Relaxed surfaces of BaMo2O5F4 (P21)

Miller indices refer to the conventional cell with roughly a = 6.5 Å, b = 3.9 Å, c = 14.2 Å, beta = 100.3°. A slab's termination, or an adsorbate's site, needn't be the most stable one. Unless it was free, the lattice is the bulk crystal's, which may come from another functional.

A (001) slab (2 Ba, 8 F, 4 Mo and 10 O atoms), relaxed in r2SCAN+rVV10:
24
Lattice="3.8566 0 0 0 6.5365 0 0 0 30.1833" pbc="T T F"
O 1.985 2.103 7.865
F 1.837 6.385 9.38
Mo 2.123 1.667 9.464
O 0.005 1.699 9.76
F 1.873 3.416 10.281
F 1.917 1.31 11.602
Ba 0.003 3.341 12.421
O 1.919 5.256 12.73
O 0.008 0.574 13.341
Mo 2.094 0.251 13.568
F 1.909 2.29 13.878
O 0.037 4.223 14.969
O 1.965 6.389 15.214
F 3.838 1.786 16.306
Mo 0.166 3.824 16.616
O 1.936 3.502 16.842
O 3.847 5.356 17.453
Ba 1.931 0.735 17.762
F 3.845 2.766 18.581
F 3.801 0.659 19.902
O 1.933 2.377 20.424
Mo 0.195 2.409 20.72
F 3.765 4.227 20.804
O 0.057 1.973 22.318

A (001) slab (4 Ba, 16 F, 8 Mo and 20 O atoms), relaxed in r2SCAN+rVV10 with the first 26 atoms held:
48
Lattice="3.8566 0 0 0 6.5365 0 0 0 44.1881" pbc="T T F"
O 0.034 4.172 15.001
O 1.963 6.44 15.182
F 3.833 1.79 16.396
Mo 0.176 3.82 16.64
O 1.926 3.514 16.858
O 3.848 5.36 17.43
Ba 1.928 0.681 17.773
F 3.835 2.865 18.63
F 3.812 0.72 19.844
O 1.927 2.418 20.446
Mo 0.211 2.432 20.717
F 3.778 4.237 20.877
O 1.971 6.209 21.905
O 0.042 1.942 22.283
F 1.85 3.914 23.311
Mo 2.139 5.719 23.471
O 3.855 5.733 23.742
F 1.884 0.895 24.344
F 1.906 5.286 25.558
Ba 0 0.933 26.415
O 1.919 2.792 26.758
O 3.855 4.637 27.33
Mo 2.105 4.331 27.548
F 1.905 6.362 27.792
O 0.034 1.711 29.006
O 1.963 3.979 29.187
O 1.985 2.165 7.838
F 1.836 6.436 9.336
Mo 2.122 1.717 9.434
O 0.004 1.747 9.73
F 1.873 3.46 10.268
F 1.917 1.341 11.571
Ba 0.003 3.379 12.407
O 1.919 5.285 12.712
O 0.008 0.609 13.309
Mo 2.093 0.288 13.534
F 1.91 2.325 13.848
F 3.838 5.826 30.34
Mo 0.165 1.326 30.654
O 1.936 1.006 30.879
O 3.847 2.866 31.476
Ba 1.931 4.772 31.781
F 3.845 0.274 32.617
F 3.801 4.692 33.92
O 1.932 6.404 34.458
Mo 0.194 6.434 34.754
F 3.765 1.715 34.853
O 0.056 5.986 36.35
